Relaxed structures: amorphous SiO2/HfO2 with an oxide layer of 75% Ce and 25% Nd

Each slab has the added oxide between SiO2 below and HfO2 above. Learned potentials melted, quenched and relaxed it. DFT then relaxed only its middle, for up to 12 steps.

A slab (Ce6Hf24Nd2O111Si24), relaxed in r2SCAN:
167
Lattice="10.5 0 0 0 10.5 0 0 0 29" pbc="T T F"
O 6.755 5.609 5.111
O 3.919 6.022 5.101
O 9.316 6.219 5.118
O 10.026 8.776 5.117
O 8.464 3.611 5.285
O 1.366 6.71 5.283
O 8.96 0.891 5.5
Si 8.218 5.173 5.684
Si 10.4 7.28 5.685
O 2.693 2.35 5.798
Si 5.292 5.45 5.784
O 5.055 3.831 5.852
O 0.951 0.298 5.965
Si 9.948 10.167 5.967
Si 2.692 6.386 6.135
Si 8.991 2.382 6.204
O 4.995 1.237 6.492
Si 4.161 2.634 6.469
O 0.071 2.704 6.476
Si 1.38 1.749 6.563
O 3.12 7.67 7.029
O 5.299 9.043 7.103
O 2.547 5.173 7.228
O 5.401 6.365 7.151
O 8.339 5.241 7.303
O 10.437 7.407 7.316
O 9.418 9.768 7.465
Si 5.199 0.071 7.618
O 8.08 2.36 7.558
Si 4.609 7.704 7.686
O 3.86 3.095 7.991
O 1.715 1.569 8.126
O 6.625 0.3 8.326
Si 9.597 8.398 8.315
O 3.906 0.121 8.596
Si 3.162 4.442 8.556
O 8.208 7.57 8.585
Si 8.342 5.941 8.744
Si 7.312 1.693 8.818
Si 2.634 0.845 9.26
O 6.263 2.847 9.31
O 4.69 7.703 9.279
O 9.822 5.668 9.37
O 1.833 4.426 9.505
O 4.459 4.917 9.472
O 7.14 5.333 9.627
O 10.111 8.806 9.763
Si 5.915 4.299 9.922
O 1.743 10.178 9.924
O 8.236 1.25 10.048
Si 0.503 4.995 10.3
O 3.174 1.774 10.462
Si 0.456 9.746 10.759
Si 4.698 7.885 10.868
O 10.24 3.966 11.223
O 1.073 6.217 11.248
O 3.166 7.817 11.337
O 10.197 0.485 11.45
O 5.494 9.141 11.435
Si 8.661 1.012 11.59
O 5.952 4.204 11.562
O 5.487 6.688 11.687
Si 3.552 1.476 12.029
Si 1.802 7.399 12.03
O 0.788 8.719 11.979
O 5.12 1.688 12.351
O 8.321 2.335 12.462
O 7.867 10.39 12.5
O 3.022 0.048 12.561
Si 5.321 5.328 12.584
Nd 8.739 4.646 12.749
O 8.517 7.315 12.7
O 3.724 5.079 12.822
O 2.718 2.588 12.858
Ce 6.73 8.463 13.133
Si 2.688 4.009 13.563
O 1.866 7.314 13.642
O 1.13 4.401 13.726
O 6.345 5.383 13.833
Ce 6.616 1.534 13.851
Ce 10.116 7.912 14.12
O 5.678 10.094 14.226
O 4.654 7.616 14.279
Ce 3.517 9.423 14.32
O 9.592 6.029 14.764
O 8.768 3.747 14.935
O 3.366 3.966 15.043
O 8.134 8.562 15.179
O 5.434 2.384 15.415
Hf 0.142 4.246 15.478
O 0.12 9.483 15.629
Ce 3.663 6.249 15.837
O 2.797 0.361 15.853
O 7.739 1.117 16.009
Nd 7.516 5.818 16.082
O 1.37 2.756 16.224
O 1.403 5.74 16.178
O 2.758 8.272 16.184
Hf 3.5 2.272 16.349
Hf 8.819 10.013 16.434
O 5.411 6.779 16.938
Hf 1.646 9.602 17.228
Hf 6.546 2.29 17.262
O 4.413 3.739 17.487
O 4.959 1.073 17.555
O 10.168 4.2 17.631
O 10.334 0.64 17.723
O 7.331 4.143 17.722
O 9.127 6.404 17.656
Hf 0.988 5.981 18.101
O 0.617 8.012 18.08
Hf 0.821 2.578 18.194
O 3.029 6.31 18.243
O 8.284 9.339 18.203
O 2.54 1.567 18.298
O 3.023 9.482 18.697
O 7.445 1.508 18.819
O 1.879 4.162 18.984
Ce 4.569 7.756 18.95
Hf 8.625 4.817 19.178
Hf 4.11 0.684 19.321
Hf 3.858 4.323 19.312
Hf 9.198 7.784 19.27
Hf 9.073 0.642 19.438
O 7.691 6.405 19.659
O 10.076 2.408 19.797
O 4.788 2.57 19.881
O 5.003 5.883 19.881
O 10.327 6.002 19.85
O 5.307 9.598 19.853
O 10.122 9.501 19.978
O 3.776 0.769 21.511
O 9.026 0.774 21.509
O 3.78 4.27 21.512
O 9.029 4.276 21.511
O 3.782 7.775 21.515
O 9.033 7.768 21.512
O 1.051 0.769 21.705
O 6.301 0.77 21.708
O 1.055 4.27 21.707
O 6.305 4.271 21.706
O 1.06 7.769 21.706
O 6.307 7.768 21.707
Hf 5.186 2.521 21.995
Hf 10.437 2.52 21.992
Hf 5.19 6.019 21.996
Hf 10.439 6.021 21.996
Hf 5.188 9.518 21.997
Hf 10.44 9.518 21.992
Hf 2.522 0.768 23.094
Hf 7.771 0.77 23.093
Hf 2.522 4.267 23.096
Hf 7.774 4.27 23.095
Hf 2.526 7.769 23.097
Hf 7.776 7.769 23.096
O 1.373 2.517 23.522
O 3.814 2.519 23.464
O 6.624 2.522 23.523
O 9.064 2.522 23.462
O 1.376 6.02 23.525
O 3.817 6.017 23.465
O 6.627 6.019 23.525
O 9.068 6.02 23.467
O 1.375 9.518 23.521
O 3.817 9.521 23.469
O 6.626 9.518 23.522
O 9.066 9.522 23.46

A slab (Ce6Hf24Nd2O111Si24), relaxed in r2SCAN:
167
Lattice="10.5 0 0 0 10.5 0 0 0 30" pbc="T T F"
O 10.09 9.16 5.443
O 9.346 1.275 5.527
O 10.116 6.56 5.513
O 9.196 4.045 5.659
O 2.081 8.043 5.753
Si 0.441 7.893 6.025
O 7.469 5.895 6.193
Si 9.2 10.285 6.219
Si 9.087 5.543 6.304
O 4.703 9.292 6.343
O 7.614 9.796 6.316
Si 9.341 2.633 6.448
O 5.853 1.203 6.509
O 4.55 5.86 6.5
Si 3.198 8.731 6.825
Si 6.062 10.117 6.855
O 5.995 3.833 6.97
Si 6.083 5.442 6.967
O 8.076 2.392 7.428
O 0.166 2.857 7.35
O 2.293 9.936 7.419
Si 6.465 2.39 7.453
O 10.027 10.475 7.624
Si 3.392 6.002 7.701
O 0.282 7.858 7.666
O 1.754 5.787 7.768
O 9.614 5.577 7.881
O 3.493 7.612 7.978
Si 1.002 10.329 8.319
O 6.267 6.156 8.41
Si 0.398 6.431 8.477
O 6.15 9.936 8.471
O 3.85 4.76 8.671
O 1.461 1.271 8.9
Si 0.568 2.601 8.892
O 6.029 2.026 8.97
O 1.44 3.81 9.487
Si 6.292 0.564 9.632
O 0.891 9.428 9.648
O 9.786 2.35 9.837
Si 2.978 4.096 9.91
Si 6.227 6.212 10.039
O 0.364 6.827 10.031
O 7.79 0.598 10.239
O 3.671 2.728 10.354
O 4.775 6.78 10.459
O 7.292 7.296 10.605
O 5.125 0.459 10.735
Si 0.986 8.22 10.678
O 6.442 4.78 10.805
Si 8.83 1.644 10.916
O 2.5 7.847 11.034
O 2.853 5.171 11.124
Si 4.379 1.735 11.418
Si 3.494 6.64 11.407
O 8.067 2.871 11.626
O 9.729 0.775 12.002
Si 6.739 3.719 12.01
O 0.222 8.707 12.007
O 5.509 2.639 12.181
Si 7.374 7.797 12.163
O 8.174 9.2 12.258
O 3.287 1.118 12.413
Si 9.634 9.739 12.614
O 5.894 8.214 12.689
O 3.771 6.715 12.991
O 8.085 6.669 13.04
O 6.856 4.308 13.506
O 1.716 2.853 13.616
Si 4.843 7.676 13.798
Si 2.738 1.604 13.873
O 9.872 9.857 14.221
O 8.127 1.854 14.303
O 1.852 0.424 14.63
Ce 10.23 1.959 14.645
O 4.107 8.818 14.642
Nd 1.276 5.115 14.729
O 4.056 1.817 14.796
Hf 7.744 5.803 14.8
O 5.651 6.652 14.761
O 1.205 7.379 14.825
Ce 6.339 2.557 15.14
O 9.416 4.726 15.071
O 6.273 0.278 15.508
Hf 1.034 9.113 15.498
O 8.042 7.645 15.64
O 1.073 3.27 16.134
Ce 8.091 9.665 16.053
O 3.118 5.073 16.153
O 6.323 4.663 16.254
Ce 4.339 10.36 16.264
O 9.749 1.102 16.387
Ce 4.8 6.271 16.799
O 10.107 8.896 16.908
O 2.523 9.124 16.923
O 5.776 8.631 17.005
O 7.311 2.398 17.056
O 4.432 2.309 17.411
Hf 2.687 3.493 17.547
Nd 9.83 3.14 17.824
Hf 6.212 3.565 18.288
O 1.153 4.814 18.399
O 1.415 2.223 18.454
O 4.271 4.588 18.514
O 6.18 6.157 18.497
O 8.079 10.061 18.515
O 8.029 4.332 18.736
O 4.338 10.189 18.651
O 0.971 10.201 18.889
Hf 9.863 8.905 18.954
Hf 2.62 8.975 18.969
O 3.9 7.403 19.062
Ce 6.268 8.501 19.088
O 8.549 7.423 19.263
O 1.008 7.667 19.47
O 6.31 1.991 19.696
O 9.666 1.948 19.9
Hf 0.999 5.763 20.085
Hf 7.841 5.77 20.136
Hf 8.025 0.83 20.199
Hf 4.541 0.986 20.223
Hf 1.176 1.222 20.159
Hf 4.615 5.838 20.19
O 2.991 2.124 20.412
O 6.165 4.568 20.64
O 9.731 5.02 20.664
O 2.762 5.093 20.715
O 6.197 7.194 20.715
O 9.54 9.917 20.701
O 2.803 10.04 20.696
O 6.263 10.123 20.699
O 0.982 0.722 22.327
O 4.493 0.717 22.332
O 7.993 0.722 22.329
O 0.977 5.97 22.325
O 4.493 5.967 22.326
O 7.981 5.972 22.328
O 0.982 3.446 22.518
O 4.485 3.441 22.516
O 7.983 3.446 22.52
O 0.988 8.697 22.514
O 4.49 8.694 22.519
O 7.989 8.695 22.525
Hf 2.734 4.56 22.806
Hf 6.234 4.564 22.81
Hf 9.731 4.565 22.808
Hf 2.739 9.813 22.811
Hf 6.241 9.812 22.814
Hf 9.738 9.817 22.811
Hf 0.983 1.98 23.91
Hf 4.486 1.979 23.911
Hf 7.985 1.979 23.911
Hf 0.984 7.23 23.905
Hf 4.487 7.226 23.908
Hf 7.987 7.227 23.912
O 2.735 0.688 24.278
O 6.242 0.689 24.282
O 9.738 0.689 24.285
O 2.734 3.129 24.336
O 6.231 3.13 24.34
O 9.733 3.131 24.338
O 2.735 5.937 24.27
O 6.236 5.937 24.284
O 9.732 5.938 24.28
O 2.735 8.377 24.336
O 6.235 8.379 24.341
O 9.741 8.38 24.338

A slab (Ce6Hf24Nd2O111Si24), relaxed in r2SCAN:
167
Lattice="10.5 0 0 0 10.5 0 0 0 30" pbc="T T F"
O 8.869 8.301 5.473
O 10.175 5.834 5.594
O 0.759 0.532 5.73
O 6.502 7.397 5.72
O 6.655 10.052 5.723
O 0.396 3.266 5.776
O 6.299 2.237 5.859
O 8.28 4 5.874
O 0.887 8.255 6.035
Si 7.415 8.677 6.117
Si 10.03 7.358 6.161
Si 9.808 4.388 6.269
O 5.803 4.938 6.272
Si 6.811 3.659 6.466
Si 0.844 1.93 6.581
Si 6.358 0.833 6.704
Si 0.954 9.727 6.716
Si 6.037 6.415 6.915
O 2.39 1.992 7.144
O 4.859 0.7 7.42
O 2.43 9.941 7.384
O 7.738 0.859 7.603
O 4.779 7.23 7.557
O 9.678 7.114 7.724
O 10.159 9.803 7.738
O 10.222 1.77 7.78
O 7.6 8.695 7.76
Si 3.263 0.778 7.854
O 9.866 4.404 7.883
O 6.827 3.411 8.062
O 7.197 6.24 8.074
Si 9.21 0.554 8.25
Si 8.287 7.394 8.492
O 2.878 5.903 8.624
O 4.265 3.652 8.881
Si 3.914 7.117 8.9
O 1.548 3.681 9.107
Si 10.479 4.044 9.311
Si 5.852 3.526 9.352
Si 2.934 4.455 9.395
O 3.111 0.898 9.469
O 3.092 8.337 9.525
O 8.969 0.26 9.827
O 5.031 6.823 10.032
O 8.549 7.601 10.018
O 5.983 2.149 10.151
O 9.613 3.043 10.223
O 10.389 5.363 10.307
O 6.393 4.691 10.386
O 0.884 7.737 10.826
O 3.038 4.677 10.979
Si 2.419 8.227 11.01
Si 3.089 0.597 11.064
Si 5.809 6.011 11.159
Si 8.736 0.228 11.424
O 4.633 0.445 11.548
Si 0.335 6.388 11.479
O 2.377 9.725 11.521
Si 5.856 1.515 11.632
Si 8.327 7.676 11.6
O 7.35 0.918 11.897
O 2.123 1.649 11.852
O 6.903 6.989 11.871
O 3.109 7.2 12.041
O 8.606 9.204 12.012
O 9.933 1.077 12.135
Ce 9.393 3.735 12.275
O 9.44 6.693 12.289
Si 3.071 5.545 12.383
O 4.877 5.557 12.384
O 1.263 5.608 12.53
O 5.458 2.511 12.808
Si 0.887 1.421 12.919
O 7.824 4.192 13.293
O 0.519 2.93 13.475
O 3.176 4.733 13.817
O 1.065 0.338 14.056
Ce 5.708 4.154 14.165
Hf 1.835 4.416 15.349
O 5.639 5.603 15.538
O 2.172 6.722 15.578
O 2.24 2.456 15.671
O 6.224 2.799 15.841
Ce 0.804 0.782 16.215
O 0.039 4.97 16.159
O 9.52 2.181 16.424
Ce 4.217 6.843 16.529
O 5.857 8.062 16.544
O 6.231 0.304 16.597
Nd 0.331 7.298 16.603
Nd 4.236 1.608 16.66
O 10.059 9.585 16.741
Hf 7.654 1.72 16.791
O 3.103 4.63 16.828
O 2.653 10.27 16.843
Ce 6.261 9.319 18.211
Ce 9.799 4.195 18.267
O 7.588 2.94 18.352
O 1.202 3.096 18.43
O 4.103 8.234 18.416
O 8.294 8.199 18.441
O 8.145 0.444 18.481
O 4.554 3.079 18.54
O 1.085 5.762 18.533
O 7.903 5.496 18.605
O 1.003 8.361 18.563
O 4.394 0.41 18.673
O 0.913 0.45 18.703
O 4.593 5.679 18.669
Hf 2.781 4.379 18.881
Hf 9.746 9.591 18.915
Hf 2.673 9.676 18.905
Hf 6.211 4.381 19.071
O 9.678 2.855 20.033
Hf 8.085 6.942 20.106
O 6.235 8.04 20.079
Hf 4.534 1.729 20.209
Hf 7.923 1.661 20.179
Hf 0.995 1.838 20.166
Hf 0.976 6.998 20.202
Hf 4.433 7.086 20.193
O 2.775 2.921 20.367
O 9.78 8.185 20.438
O 6.254 2.95 20.489
O 2.708 8.201 20.464
O 2.708 0.404 20.602
O 6.275 0.415 20.58
O 9.671 0.384 20.619
O 2.755 5.628 20.569
O 9.776 5.651 20.556
O 6.261 5.612 20.661
O 0.987 1.53 22.276
O 4.49 1.525 22.275
O 7.995 1.529 22.279
O 0.991 6.781 22.288
O 4.492 6.776 22.285
O 7.998 6.778 22.284
O 4.49 4.249 22.474
O 0.994 4.253 22.484
O 7.995 4.252 22.479
O 0.994 9.5 22.476
O 4.495 9.498 22.47
O 7.999 9.501 22.473
Hf 2.745 0.115 22.755
Hf 6.246 0.116 22.759
Hf 9.746 0.12 22.762
Hf 2.743 5.367 22.771
Hf 6.243 5.366 22.765
Hf 9.745 5.37 22.772
Hf 0.992 2.778 23.866
Hf 4.491 2.778 23.861
Hf 7.993 2.78 23.866
Hf 0.995 8.034 23.871
Hf 4.496 8.032 23.865
Hf 7.997 8.032 23.866
O 2.74 1.485 24.227
O 6.242 1.485 24.232
O 9.742 1.487 24.236
O 2.745 6.739 24.242
O 6.248 6.736 24.236
O 9.744 6.74 24.246
O 2.744 3.926 24.298
O 6.239 3.927 24.288
O 9.742 3.929 24.298
O 2.748 9.181 24.289
O 6.246 9.178 24.287
O 9.746 9.183 24.294

A slab (Ce6Hf24Nd2O111Si24), relaxed in r2SCAN:
167
Lattice="10.5 0 0 0 10.5 0 0 0 29" pbc="T T F"
O 4.819 0.511 5.059
O 2.461 5.691 5.223
O 5.513 8.206 5.211
O 1.726 8.403 5.326
O 7.354 10.024 5.327
O 10.147 10.12 5.299
O 2.208 0.648 5.387
O 3.628 3.132 5.413
O 5.112 5.533 5.4
O 7.657 6.452 5.364
O 10.402 6.494 5.593
Si 3.611 1.467 5.736
Si 5.764 9.775 5.655
Si 3.704 4.766 5.826
Si 6.106 6.777 5.803
Si 1.202 9.896 5.806
Si 1.471 6.856 5.861
Si 8.765 9.824 6.144
Si 8.962 6.721 6.335
O 8.879 8.307 6.74
O 8.666 0.412 7.334
O 3.866 1.414 7.336
O 5.441 9.821 7.262
O 3.632 4.993 7.447
O 6.324 6.992 7.409
O 1.096 9.805 7.41
O 8.414 3.063 7.481
O 1.766 6.825 7.47
O 8.94 5.704 7.615
Si 7.987 1.631 8.131
Si 5.03 0.634 8.153
O 6.371 1.542 8.203
Si 3.048 6.274 8.291
Si 8.961 4.293 8.411
O 0.69 1.452 8.485
O 4.09 7.516 8.49
O 0.04 3.918 8.772
Si 5.64 7.275 8.889
Si 0.824 10.383 8.86
Si 0.931 2.75 9.413
O 4.506 0.213 9.549
O 2.509 3.099 9.472
O 10.023 9.603 9.462
O 8.565 1.558 9.669
O 7.904 4.381 9.677
O 2.619 5.87 9.777
O 5.809 5.904 9.765
O 6.05 8.466 9.945
O 1.987 10.262 10.008
O 5.167 3.365 10.167
Si 6.375 4.522 10.374
Si 3.386 0.144 10.697
Si 3.612 3.107 10.669
O 0.378 2.263 10.856
Si 9.784 9.19 11.025
Si 9.415 1.588 11.065
O 0.628 4.986 11.298
Si 2.139 5.455 11.271
O 0.5 8.188 11.31
Si 5.701 9.296 11.337
O 3.466 1.629 11.366
O 6.443 0.217 11.534
O 8.465 8.393 11.57
O 4.07 9.49 11.613
O 3.201 4.263 11.723
O 9.669 0.141 11.754
O 6.714 4.362 11.931
O 8.658 2.551 12.09
O 2.363 6.666 12.349
Nd 9.19 4.859 12.437
Ce 6.535 2.083 12.713
Si 1.068 7.603 12.719
O 6.131 8.418 12.687
Si 7.729 8.087 13.009
O 7.834 6.541 13.415
O 10.43 6.731 13.456
O 1.452 8.919 13.545
O 4.876 1.911 13.798
O 8.175 8.937 14.334
O 7.943 1.546 14.4
O 9.344 4.639 14.781
Ce 5.148 8.959 15.141
O 3.372 7.772 15.238
Ce 9.157 6.48 15.388
O 3.367 10.411 15.39
Hf 1.765 9.096 15.457
Ce 8.581 0.302 15.727
Ce 3.78 2.044 15.674
O 2.296 3.699 15.788
Nd 3.699 5.582 15.768
O 0.356 0.014 15.914
O 6.213 0.126 15.999
O 5.183 3.737 15.992
O 5.964 7.208 15.953
O 0.592 7.473 15.994
O 9.919 1.844 17.544
Ce 0.8 3.72 17.549
O 9.978 5.65 17.543
O 2.108 1.791 17.681
O 4.744 1.868 17.724
O 7.274 1.962 17.749
O 7.3 5.463 17.729
O 2.161 5.707 17.674
O 2.044 9.029 17.692
O 4.805 8.991 17.674
O 4.779 5.569 17.787
O 7.368 9.022 17.789
Hf 5.968 3.736 17.923
O 10.011 9.006 17.867
Hf 0.661 0.239 18.084
Hf 5.995 0.203 18.115
Hf 0.7 7.287 18.088
Hf 6.019 7.259 18.051
Hf 3.358 1.966 19.308
Hf 8.63 2.037 19.269
O 9.779 3.748 19.29
Hf 3.386 5.505 19.32
Hf 8.634 5.458 19.262
Hf 3.394 8.991 19.275
O 4.534 3.714 19.398
Hf 8.645 8.983 19.36
O 4.522 7.282 19.526
O 4.502 0.208 19.556
O 9.751 0.308 19.57
O 2.02 3.74 19.611
O 9.765 7.182 19.562
O 1.966 0.223 19.736
O 7.253 3.737 19.719
O 7.25 7.239 19.729
O 1.994 7.277 19.735
O 7.234 0.237 19.758
O 3.128 1.989 21.401
O 8.38 1.989 21.419
O 3.123 5.487 21.4
O 8.375 5.492 21.418
O 3.129 9.002 21.402
O 8.384 8.999 21.419
O 0.598 1.989 21.605
O 5.854 1.991 21.611
O 0.595 5.488 21.601
O 5.85 5.493 21.604
O 0.601 8.991 21.606
O 5.855 8.994 21.61
Hf 1.715 0.241 21.887
Hf 6.97 0.242 21.904
Hf 1.712 3.739 21.884
Hf 6.966 3.741 21.901
Hf 1.71 7.24 21.883
Hf 6.965 7.242 21.901
Hf 4.375 1.99 22.991
Hf 9.632 1.986 23.001
Hf 4.374 5.49 22.989
Hf 9.63 5.487 23
Hf 4.378 8.994 22.989
Hf 9.634 8.989 23.002
O 0.281 0.238 23.422
O 3.084 0.246 23.362
O 5.524 0.241 23.423
O 8.338 0.241 23.38
O 0.277 3.738 23.419
O 3.081 3.742 23.358
O 5.52 3.744 23.419
O 8.334 3.74 23.375
O 0.277 7.235 23.417
O 3.081 7.243 23.352
O 5.52 7.241 23.42
O 8.335 7.242 23.375

A slab (Ce6Hf24Nd2O111Si24), relaxed in r2SCAN:
167
Lattice="10.5 0 0 0 10.5 0 0 0 29" pbc="T T F"
O 3.666 2.724 5.131
O 3.032 5.545 5.055
O 1.016 7.548 5.089
O 10.329 9.98 5.28
O 8.821 7.913 5.356
O 4.324 0.111 5.516
O 6.169 8.656 5.48
O 1.853 0.997 5.663
O 6.963 6.157 5.72
Si 2.386 6.914 5.737
O 3.54 8.05 5.717
O 9.912 2.078 5.776
Si 3.625 4.202 5.821
Si 10.304 8.427 5.758
Si 3.38 1.358 5.983
Si 7.364 7.682 6.023
Si 0.332 0.782 6.098
Si 4.714 9.126 6.061
O 7.902 3.769 6.208
O 5.187 4.408 6.189
O 10.488 4.592 6.5
Si 9.413 3.357 6.644
Si 6.7 4.818 6.566
O 2.556 3.998 7.044
O 1.871 6.428 7.22
O 10.494 8.426 7.388
Si 1.29 4.928 7.456
O 3.558 1.579 7.59
O 7.48 7.823 7.623
O 0.295 0.471 7.702
O 4.841 9.188 7.662
O 9.469 2.91 8.204
O 6.757 5.049 8.177
Si 10.331 9.633 8.477
O 4.723 3.605 8.804
Si 4.009 2.162 8.999
O 0.793 4.603 8.981
O 8.819 9.556 9.033
Si 7.682 8.397 9.116
O 4.628 6.273 9.241
Si 4.987 9.653 9.175
Si 5.56 4.939 9.259
O 4.829 0.756 9.483
Si 9.995 3.706 9.546
O 6.417 9.199 9.703
O 0.756 9.338 9.804
O 3.799 8.795 9.912
O 2.878 2.298 10.102
O 7.925 7.186 10.143
O 9.01 4.85 10.178
Si 3.885 7.185 10.403
O 6.405 4.918 10.64
O 10.389 2.823 10.812
O 2.518 6.465 10.77
Si 7.827 5.725 10.89
Ce 2.974 0.494 11.339
Si 0.586 8.801 11.378
O 4.951 7.309 11.612
O 10.489 7.338 11.749
Ce 1.086 5.264 11.973
O 2.054 9.011 12.046
O 10.09 9.834 12.148
O 4.933 0.233 12.219
O 7.983 5.957 12.466
O 1.683 1.211 12.597
O 7.784 0.251 12.723
Nd 9.92 1.717 12.827
Si 6.244 0.024 13.131
Si 5.126 7.649 13.165
Ce 8.742 8.475 13.447
O 6.256 8.839 13.363
O 2.253 5.228 13.522
O 0.083 3.883 13.576
O 5.636 6.322 13.93
O 3.806 8.012 13.977
O 7.287 3.339 14.115
Ce 2.021 9.322 14.422
O 5.965 0.936 14.457
Hf 7.296 5.334 14.48
O 0.017 8.643 14.665
O 8.624 6.786 14.841
O 1.333 0.829 15.089
Si 6.911 2.103 15.099
Hf 1.044 4.543 15.291
O 8.388 1.427 15.416
O 8.155 9.31 15.501
O 1.333 6.554 15.56
Nd 4.021 6.388 15.899
O 6.235 5.271 16.139
O 2.907 8.953 16.225
O 2.821 4.359 16.278
Si 8.528 0.093 16.367
O 9.861 4.999 16.351
O 6.284 2.497 16.509
Si 0.832 1.171 16.566
Ce 10.085 7.311 16.582
O 0.605 2.788 16.671
O 10.057 0.178 16.862
O 7.667 0.069 17.776
O 1.77 0.629 17.813
O 7.891 7.672 17.9
O 4.679 7.849 17.874
Ce 6.183 3.976 18.041
O 4.372 5.371 18.085
O 1.107 8.19 18.065
O 1.083 5.492 18.17
Hf 2.914 9.223 18.221
O 4.717 10.344 18.188
Hf 2.735 4.141 18.346
Hf 10.03 4.064 18.304
O 8.173 4.888 18.313
Hf 6.361 8.917 18.384
O 4.101 2.73 18.682
O 9.47 2.201 18.867
O 1.302 3.053 19.306
O 6.542 2.272 19.537
Hf 8.115 0.998 19.639
Hf 4.781 1.161 19.646
Hf 8.102 6.485 19.641
Hf 0.961 1.165 19.677
Hf 4.569 6.589 19.707
Hf 1.059 6.811 19.719
O 9.754 7.567 19.819
O 2.921 7.862 19.814
O 6.329 7.699 19.946
O 2.798 0.161 20.059
O 9.891 5.061 20.137
O 2.876 5.244 20.139
O 6.224 5.19 20.087
O 6.433 10.274 20.101
O 9.866 0.009 20.171
O 1.094 1.096 21.787
O 4.601 1.098 21.782
O 8.104 1.093 21.791
O 1.09 6.344 21.788
O 4.6 6.343 21.784
O 8.096 6.343 21.787
O 1.095 3.819 21.976
O 4.597 3.822 21.977
O 8.095 3.815 21.977
O 1.099 9.072 21.979
O 4.603 9.073 21.967
O 8.105 9.068 21.979
Hf 2.845 4.939 22.269
Hf 6.349 4.94 22.271
Hf 9.844 4.938 22.269
Hf 2.852 10.191 22.265
Hf 6.355 10.191 22.266
Hf 9.851 10.191 22.276
Hf 1.097 2.355 23.368
Hf 4.599 2.356 23.366
Hf 8.097 2.354 23.372
Hf 1.095 7.605 23.368
Hf 4.598 7.608 23.361
Hf 8.098 7.603 23.369
O 2.853 1.067 23.733
O 6.349 1.067 23.735
O 9.852 1.066 23.748
O 2.846 6.319 23.733
O 6.349 6.317 23.739
O 9.846 6.314 23.739
O 2.846 3.508 23.796
O 6.346 3.508 23.8
O 9.845 3.506 23.797
O 2.852 8.758 23.79
O 6.346 8.759 23.791
O 9.848 8.756 23.804
